Relaxed structures from a DFT study of Cr on Al's site at the top of the slip by [001] on (110) in RuAl (Pm-3m)

They can include metastable forms and reference structures, such as a clean host or a free molecule. Learned potentials proposed many of the starting structures, and made any amorphous part.

A guest at one site (Al59CrRu60, net moment 3 μB), relaxed in r2SCAN with the slip held:
120
Lattice="0 8.4377 0 -8.9495 0 0 -1.4916 0 21.4073" pbc="T T T"
Al -7.458 0 1.016
Al -4.482 0 1.007
Al -1.486 0 1.006
Ru -8.947 2.111 1.044
Ru -5.968 2.111 1.046
Ru -2.983 2.109 1.044
Al -7.458 4.219 1.028
Al -4.476 4.219 1.025
Al -1.49 4.219 1.024
Ru -8.947 6.327 1.044
Ru -5.968 6.327 1.046
Ru -2.983 6.329 1.044
Ru -8.951 0 3.115
Ru -5.965 0 3.116
Ru -2.984 0 3.097
Ru -8.951 4.219 3.134
Ru -5.965 4.219 3.134
Ru -2.982 4.219 3.128
Al -7.459 2.111 3.177
Al -4.475 2.112 3.165
Al -1.491 2.112 3.165
Al -7.459 6.326 3.177
Al -4.475 6.325 3.165
Al -1.491 6.326 3.165
Al -7.457 0 5.201
Al -4.447 0 5.193
Al -1.521 0 5.189
Al -7.458 4.219 5.233
Al -4.476 4.219 5.24
Al -1.49 4.219 5.24
Ru -8.96 2.094 5.292
Ru -5.956 2.094 5.289
Ru -2.983 2.113 5.277
Ru -8.96 6.344 5.292
Ru -5.956 6.344 5.289
Ru -2.983 6.324 5.277
Ru -2.982 0 7.347
Ru -8.944 0 7.355
Ru -5.975 0 7.359
Al -4.458 2.12 7.408
Al -1.51 2.121 7.41
Al -7.457 2.156 7.355
Ru -8.955 4.219 7.363
Ru -5.959 4.219 7.364
Ru -2.983 4.219 7.361
Al -7.457 6.282 7.355
Al -4.458 6.317 7.408
Al -1.51 6.316 7.41
Cr -7.464 0 9.14
Al -4.454 0 9.333
Al -1.513 0 9.335
Al -7.457 4.219 9.323
Al -4.484 4.219 9.334
Al -1.482 4.219 9.331
Ru -8.876 2.037 9.604
Ru -6.036 2.035 9.604
Ru -2.984 2.12 9.628
Ru -2.984 6.317 9.628
Ru -8.876 6.401 9.604
Ru -6.036 6.403 9.604
Ru -7.46 0 11.488
Ru -4.501 0 11.768
Ru -1.466 0 11.77
Ru -7.457 4.219 11.756
Ru -4.418 4.219 11.774
Ru -1.547 4.219 11.768
Al -8.969 2.135 12.052
Al -5.947 2.136 12.052
Al -2.983 2.085 12.069
Al -8.969 6.302 12.052
Al -5.947 6.302 12.052
Al -2.983 6.353 12.069
Al -8.94 0 13.955
Al -5.976 0 13.954
Al -2.983 0 13.97
Ru -7.458 2.109 14.008
Ru -4.479 2.104 14.033
Ru -1.488 2.103 14.031
Al -8.959 4.219 13.961
Al -5.958 4.219 13.963
Al -2.981 4.219 13.999
Ru -7.458 6.328 14.008
Ru -4.479 6.334 14.033
Ru -1.488 6.335 14.031
Ru -7.458 0 16.076
Ru -4.478 0 16.09
Ru -1.488 0 16.09
Al -8.946 2.11 16.135
Al -5.971 2.11 16.136
Al -2.982 2.109 16.14
Ru -7.458 4.219 16.084
Ru -4.477 4.219 16.097
Ru -1.489 4.219 16.098
Al -8.946 6.328 16.135
Al -5.971 6.327 16.136
Al -2.982 6.329 16.14
Al -8.945 0 18.194
Al -5.971 0 18.196
Al -2.983 0 18.198
Ru -7.458 2.111 18.24
Ru -4.475 2.109 18.243
Ru -1.491 2.109 18.242
Al -8.946 4.219 18.202
Al -5.971 4.219 18.202
Al -2.982 4.219 18.205
Ru -7.458 6.327 18.24
Ru -4.475 6.328 18.243
Ru -1.491 6.329 18.242
Ru -7.461 0 20.316
Ru -4.477 0 20.316
Ru -1.489 0 20.315
Al -8.948 2.11 20.346
Al -5.968 2.11 20.347
Al -2.982 2.109 20.347
Ru -7.459 4.219 20.324
Ru -4.476 4.219 20.323
Ru -1.49 4.219 20.324
Al -8.948 6.328 20.346
Al -5.968 6.328 20.347
Al -2.982 6.328 20.347

A guest at one site (Al59CrRu60, net moment 2.6 μB), relaxed in r2SCAN with the slip held:
120
Lattice="0 8.4377 0 -8.9495 0 0 -1.4916 0 21.4073" pbc="T T T"
Al -7.459 0 1.022
Al -4.475 0 1.02
Al -1.491 -0.001 1.02
Ru -8.949 2.109 1.034
Ru -5.966 2.109 1.035
Ru -2.983 2.109 1.028
Al -7.459 4.219 1.022
Al -4.475 4.219 1.02
Al -1.491 4.219 1.02
Ru -8.948 6.328 1.043
Ru -5.967 6.328 1.043
Ru -2.983 6.328 1.042
Ru -8.95 0.004 3.128
Ru -5.966 0.004 3.128
Al -7.459 2.109 3.15
Al -4.463 2.109 3.141
Al -1.503 2.109 3.141
Ru -8.95 4.215 3.128
Ru -5.966 4.214 3.128
Ru -2.983 4.222 3.122
Ru -2.983 8.435 3.122
Al -7.458 6.328 3.162
Al -4.477 6.328 3.163
Al -1.489 6.328 3.163
Al -7.458 0.005 5.235
Al -4.473 -0.001 5.228
Al -7.458 4.214 5.235
Al -4.473 4.22 5.228
Al -1.494 4.22 5.228
Al -1.494 8.437 5.228
Ru -8.947 2.109 5.267
Ru -5.969 2.109 5.263
Ru -2.983 2.109 5.268
Ru -8.95 6.328 5.277
Ru -5.966 6.328 5.277
Ru -2.984 6.328 5.268
Ru -2.983 0.003 7.339
Ru -8.951 4.22 7.337
Ru -5.964 4.221 7.338
Ru -2.983 4.216 7.339
Ru -8.951 8.436 7.337
Ru -5.964 8.436 7.338
Cr -7.455 2.109 7.377
Al -4.488 2.109 7.385
Al -1.48 2.109 7.386
Al -7.459 6.328 7.386
Al -4.458 6.328 7.393
Al -1.509 6.328 7.392
Al -7.458 0.031 9.299
Al -7.458 4.188 9.299
Al -4.471 4.226 9.311
Al -1.494 4.224 9.31
Al -4.471 8.43 9.311
Al -1.494 8.432 9.31
Ru -8.976 2.109 9.609
Ru -5.937 2.109 9.61
Ru -2.984 2.109 9.615
Ru -8.936 6.328 9.608
Ru -5.986 6.328 9.607
Ru -2.981 6.328 9.616
Ru -7.455 4.224 11.741
Ru -7.455 8.433 11.741
Ru -4.468 0.002 11.753
Ru -1.5 0.001 11.752
Ru -4.468 4.217 11.753
Ru -1.5 4.218 11.752
Al -8.949 2.109 12.055
Al -5.969 2.109 12.055
Al -2.983 2.109 12.058
Al -8.953 6.328 12.056
Al -5.962 6.328 12.055
Al -2.984 6.328 12.06
Al -5.967 -0.001 13.971
Al -2.982 0.001 13.979
Ru -7.459 2.109 14.023
Ru -4.476 2.109 14.025
Ru -1.491 2.109 14.026
Al -8.948 4.22 13.969
Al -5.967 4.219 13.971
Al -2.982 4.217 13.979
Ru -7.459 6.328 14.024
Ru -4.476 6.328 14.028
Ru -1.493 6.328 14.028
Al -8.948 8.436 13.969
Ru -7.458 0 16.091
Ru -4.477 0 16.093
Ru -1.489 0 16.093
Al -8.949 2.109 16.134
Al -5.968 2.109 16.134
Al -2.983 2.109 16.134
Ru -7.458 4.219 16.091
Ru -4.477 4.219 16.093
Ru -1.489 4.219 16.093
Al -8.95 6.328 16.135
Al -5.967 6.328 16.136
Al -2.983 6.328 16.139
Al -8.949 0 18.203
Al -5.968 0 18.203
Al -2.982 0 18.201
Ru -7.458 2.109 18.238
Ru -4.475 2.109 18.237
Ru -1.491 2.109 18.237
Al -8.949 4.218 18.203
Al -5.968 4.219 18.203
Al -2.982 4.219 18.201
Ru -7.459 6.328 18.241
Ru -4.476 6.328 18.242
Ru -1.491 6.328 18.242
Ru -7.459 0 20.321
Ru -4.475 0 20.32
Ru -1.492 0 20.321
Al -8.949 2.109 20.34
Al -5.968 2.109 20.337
Al -2.98 2.109 20.337
Ru -7.459 4.219 20.321
Ru -4.475 4.219 20.32
Ru -1.492 4.219 20.321
Al -8.949 6.328 20.345
Al -5.967 6.328 20.347
Al -2.982 6.328 20.347

A guest at one site (Al59CrRu60, net moment 4.9 μB), relaxed in r2SCAN with the slip held:
120
Lattice="0 8.4377 0 -8.9495 0 0 -1.4916 0 21.4073" pbc="T T T"
Al -7.459 0 1.019
Al -4.462 0 1.003
Al -1.504 0 1.007
Ru -8.952 2.1 1.049
Ru -2.983 2.112 1.04
Al -7.459 4.219 1.028
Al -4.481 4.219 1.025
Al -1.485 4.219 1.023
Ru -8.952 6.338 1.049
Ru -2.983 6.326 1.04
Ru -5.963 2.099 1.05
Ru -5.963 6.338 1.05
Ru -2.987 0 3.123
Al -7.458 2.133 3.145
Ru -8.959 4.219 3.145
Ru -5.959 4.219 3.143
Ru -2.981 4.219 3.122
Al -7.458 6.305 3.145
Ru -8.929 0 3.156
Ru -5.984 0 3.153
Al -4.47 2.111 3.16
Al -1.496 2.108 3.16
Al -4.47 6.327 3.16
Al -1.496 6.33 3.16
Cr -7.454 0 5.157
Al -4.466 0 5.235
Al -1.501 0 5.233
Al -7.458 4.219 5.226
Al -4.46 4.219 5.228
Al -1.507 4.219 5.231
Ru -8.928 2.076 5.268
Ru -5.989 2.075 5.268
Ru -2.984 2.105 5.271
Ru -2.984 6.332 5.271
Ru -8.928 6.361 5.268
Ru -5.989 6.362 5.268
Ru -8.931 0 7.316
Ru -5.984 0 7.319
Ru -2.98 0 7.346
Ru -8.95 4.219 7.323
Ru -5.963 4.219 7.322
Ru -2.984 4.219 7.342
Al -7.459 2.114 7.398
Al -4.475 2.108 7.387
Al -1.493 2.11 7.385
Al -7.459 6.324 7.398
Al -4.475 6.329 7.387
Al -1.493 6.327 7.385
Al -7.459 0 9.307
Al -4.472 0 9.31
Al -1.492 0 9.31
Al -7.456 4.219 9.297
Al -4.479 4.219 9.303
Al -1.487 4.219 9.302
Ru -8.952 2.106 9.607
Ru -5.967 2.105 9.607
Ru -2.982 2.111 9.61
Ru -8.952 6.332 9.607
Ru -5.967 6.333 9.607
Ru -2.982 6.327 9.61
Ru -7.454 0 11.749
Ru -1.484 0 11.75
Ru -7.458 4.219 11.739
Ru -4.47 4.219 11.747
Ru -1.5 4.219 11.747
Ru -4.48 0 11.751
Al -8.95 2.112 12.054
Al -5.967 2.112 12.054
Al -2.984 2.106 12.055
Al -8.95 6.326 12.054
Al -5.967 6.325 12.054
Al -2.984 6.332 12.055
Al -8.947 0 13.975
Al -5.966 0 13.976
Al -2.982 0 13.974
Ru -7.459 2.111 14.023
Ru -4.476 2.109 14.023
Ru -1.492 2.11 14.023
Al -8.951 4.219 13.97
Al -5.964 4.219 13.973
Al -2.983 4.219 13.977
Ru -7.459 6.327 14.023
Ru -4.476 6.328 14.023
Ru -1.492 6.328 14.023
Ru -7.458 0 16.093
Ru -4.475 0 16.093
Ru -1.491 0 16.092
Al -8.95 2.109 16.136
Al -5.967 2.11 16.136
Al -2.983 2.11 16.135
Ru -7.459 4.219 16.091
Ru -4.476 4.219 16.095
Ru -1.49 4.219 16.094
Al -8.95 6.329 16.136
Al -5.967 6.328 16.136
Al -2.983 6.328 16.135
Al -8.95 0 18.202
Al -5.97 0 18.198
Al -2.979 0 18.197
Ru -7.458 2.11 18.242
Ru -4.474 2.109 18.243
Ru -1.491 2.11 18.242
Al -8.949 4.219 18.202
Al -5.969 4.219 18.204
Al -2.982 4.219 18.205
Ru -7.458 6.328 18.242
Ru -4.474 6.328 18.243
Ru -1.491 6.328 18.242
Ru -7.459 0 20.319
Ru -4.474 0 20.309
Ru -1.492 0 20.319
Al -5.968 2.11 20.347
Al -2.981 2.112 20.347
Ru -7.46 4.219 20.324
Ru -4.477 4.219 20.322
Ru -1.49 4.219 20.323
Al -5.968 6.327 20.347
Al -2.981 6.326 20.347
Al -8.949 2.109 20.352
Al -8.949 6.329 20.352

A guest at one site (Al59CrRu60, net moment 4.9 μB), relaxed in r2SCAN with the slip held:
120
Lattice="0 8.4377 0 -8.9495 0 0 -1.4916 0 21.4073" pbc="T T T"
Al -4.475 0 1.02
Al -1.492 0.001 1.02
Ru -2.984 2.109 1.033
Al -7.458 4.229 1.012
Al -4.475 4.218 1.02
Al -1.492 4.218 1.02
Ru -2.983 6.328 1.041
Al -7.458 8.428 1.012
Ru -8.932 2.109 1.067
Ru -5.983 2.109 1.065
Ru -8.952 6.328 1.061
Ru -5.963 6.328 1.059
Ru -8.929 0.031 3.124
Ru -5.986 0.032 3.125
Ru -2.983 0.001 3.121
Ru -8.929 4.188 3.124
Ru -5.986 4.187 3.125
Ru -2.983 4.218 3.121
Cr -7.46 2.109 3.175
Al -4.464 2.109 3.155
Al -1.502 2.109 3.154
Al -7.457 6.328 3.161
Al -4.462 6.328 3.159
Al -1.505 6.328 3.16
Al -4.471 0.002 5.226
Al -1.496 0 5.225
Ru -8.928 2.109 5.231
Ru -5.989 2.109 5.231
Al -7.458 4.239 5.237
Al -4.471 4.217 5.226
Al -1.496 4.219 5.225
Al -7.458 8.418 5.237
Ru -2.981 2.109 5.271
Ru -8.956 6.328 5.252
Ru -5.959 6.328 5.252
Ru -2.985 6.328 5.269
Ru -8.951 0.011 7.329
Ru -5.963 0.011 7.331
Ru -8.951 4.208 7.329
Ru -5.963 4.207 7.331
Ru -2.982 4.221 7.339
Ru -2.982 8.435 7.339
Al -7.459 2.109 7.382
Al -4.467 2.109 7.397
Al -1.501 2.109 7.398
Al -7.458 6.328 7.376
Al -4.482 6.328 7.382
Al -1.486 6.328 7.38
Al -7.458 0 9.298
Al -4.476 -0.001 9.305
Al -7.458 4.218 9.298
Al -4.476 4.219 9.305
Al -1.489 4.221 9.305
Al -1.489 8.436 9.305
Ru -8.95 2.109 9.611
Ru -5.97 2.109 9.613
Ru -2.982 2.109 9.619
Ru -8.943 6.328 9.608
Ru -5.971 6.328 9.609
Ru -2.984 6.328 9.614
Ru -7.458 -0.001 11.744
Ru -4.475 -0.001 11.749
Ru -1.491 0.001 11.748
Ru -7.458 4.22 11.744
Ru -4.475 4.219 11.749
Ru -1.491 4.218 11.748
Al -8.949 2.109 12.054
Al -5.967 2.109 12.055
Al -2.984 2.109 12.059
Al -8.95 6.328 12.054
Al -5.967 6.328 12.055
Al -2.983 6.328 12.058
Al -8.949 0 13.973
Al -5.967 0 13.973
Al -2.982 0 13.974
Ru -7.459 2.109 14.023
Ru -4.476 2.109 14.025
Ru -1.491 2.109 14.024
Al -8.949 4.219 13.973
Al -5.967 4.219 13.973
Al -2.982 4.219 13.974
Ru -7.459 6.328 14.025
Ru -4.476 6.328 14.026
Ru -1.492 6.328 14.026
Ru -7.458 0 16.094
Ru -4.475 0 16.095
Ru -1.491 0 16.094
Al -8.95 2.109 16.135
Al -5.969 2.109 16.132
Al -2.98 2.109 16.131
Ru -7.458 4.219 16.094
Ru -4.475 4.219 16.095
Ru -1.491 4.219 16.094
Al -8.951 6.328 16.138
Al -5.968 6.328 16.14
Al -2.981 6.328 16.14
Al -8.95 0.002 18.207
Al -5.967 -0.001 18.204
Ru -7.457 2.109 18.237
Ru -4.474 2.109 18.233
Ru -1.492 2.109 18.238
Al -8.95 4.217 18.207
Al -5.967 4.22 18.204
Al -2.982 4.22 18.205
Ru -7.46 6.328 18.245
Ru -4.475 6.328 18.245
Ru -1.49 6.328 18.246
Al -2.982 8.436 18.205
Ru -7.457 0.006 20.327
Ru -1.493 0.006 20.327
Al -8.949 2.109 20.344
Al -5.961 2.109 20.333
Al -2.987 2.109 20.334
Ru -7.457 4.212 20.327
Ru -4.476 4.221 20.321
Ru -1.493 4.213 20.327
Ru -4.476 8.436 20.321
Al -8.949 6.328 20.353
Al -5.971 6.328 20.353
Al -2.978 6.328 20.353

A guest at one site (Al59CrRu60, net moment 4.8 μB), relaxed in r2SCAN with the slip held:
120
Lattice="0 8.4377 0 -8.9495 0 0 -1.4916 0 21.4073" pbc="T T T"
Cr -7.457 0 1.026
Al -4.464 0 1.019
Al -1.503 0 1.018
Ru -8.929 2.078 1.04
Ru -5.986 2.078 1.038
Ru -2.983 2.108 1.039
Al -7.458 4.219 1.019
Al -4.462 4.219 1.019
Al -1.505 4.219 1.018
Ru -2.983 6.33 1.039
Ru -8.929 6.36 1.04
Ru -5.986 6.359 1.038
Ru -8.933 0 3.095
Ru -5.984 0 3.095
Ru -2.982 0 3.125
Ru -8.952 4.219 3.105
Ru -5.963 4.219 3.105
Ru -2.983 4.219 3.121
Al -7.458 2.122 3.166
Al -4.474 2.109 3.156
Al -1.493 2.11 3.156
Al -7.458 6.315 3.166
Al -4.474 6.329 3.156
Al -1.493 6.328 3.156
Al -7.458 0 5.226
Al -4.464 0 5.239
Al -1.501 0 5.239
Al -7.457 4.219 5.222
Al -4.479 4.219 5.22
Al -1.488 4.219 5.219
Ru -8.952 2.102 5.259
Ru -5.964 2.101 5.259
Ru -2.983 2.112 5.266
Ru -8.952 6.335 5.259
Ru -5.964 6.337 5.259
Ru -2.983 6.326 5.266
Ru -8.948 0 7.34
Ru -5.967 0 7.34
Ru -2.983 0 7.347
Ru -8.95 4.219 7.332
Ru -5.964 4.219 7.333
Ru -2.982 4.219 7.336
Al -7.458 2.111 7.378
Al -4.476 2.109 7.384
Al -1.493 2.109 7.384
Al -7.458 6.327 7.378
Al -4.476 6.328 7.384
Al -1.493 6.329 7.384
Al -7.458 0 9.307
Al -4.478 0 9.309
Al -1.488 0 9.308
Al -7.458 4.219 9.3
Al -4.476 4.219 9.303
Al -1.49 4.219 9.303
Ru -8.949 2.11 9.612
Ru -5.968 2.11 9.614
Ru -2.983 2.11 9.614
Ru -8.949 6.328 9.612
Ru -5.968 6.327 9.614
Ru -2.983 6.328 9.614
Ru -7.456 0 11.749
Ru -1.488 0 11.749
Ru -7.459 4.219 11.745
Ru -4.474 4.219 11.747
Ru -1.492 4.219 11.747
Ru -4.477 0 11.75
Al -8.95 2.11 12.056
Al -5.967 2.111 12.057
Al -2.984 2.109 12.057
Al -8.95 6.328 12.056
Al -5.967 6.327 12.057
Al -2.984 6.329 12.057
Al -8.949 0 13.975
Al -5.968 0 13.973
Al -2.979 0 13.971
Ru -7.459 2.11 14.026
Ru -4.476 2.11 14.027
Ru -1.492 2.109 14.025
Al -8.949 4.219 13.974
Al -5.967 4.219 13.975
Al -2.981 4.219 13.976
Ru -7.459 6.328 14.026
Ru -4.476 6.328 14.027
Ru -1.492 6.328 14.025
Ru -7.458 0 16.093
Ru -4.473 0 16.087
Ru -1.491 0 16.093
Al -8.951 2.109 16.142
Al -5.967 2.11 16.138
Al -2.981 2.111 16.138
Ru -7.458 4.219 16.096
Ru -4.475 4.219 16.095
Ru -1.491 4.219 16.097
Al -8.951 6.329 16.142
Al -5.967 6.328 16.138
Al -2.981 6.327 16.138
Al -8.95 0 18.206
Al -5.962 0 18.192
Al -2.986 0 18.194
Ru -7.456 2.103 18.247
Ru -4.475 2.11 18.241
Ru -1.494 2.103 18.248
Al -8.95 4.219 18.208
Al -5.971 4.219 18.208
Al -2.979 4.219 18.208
Ru -7.456 6.335 18.247
Ru -4.475 6.328 18.241
Ru -1.494 6.335 18.248
Ru -4.476 0 20.316
Al -8.949 2.125 20.334
Al -5.964 2.109 20.344
Al -2.984 2.107 20.345
Ru -7.453 4.219 20.337
Ru -4.476 4.219 20.319
Ru -1.499 4.219 20.338
Al -8.949 6.313 20.334
Al -5.964 6.329 20.344
Al -2.984 6.33 20.345
Ru -7.478 0 20.354
Ru -1.469 0 20.356
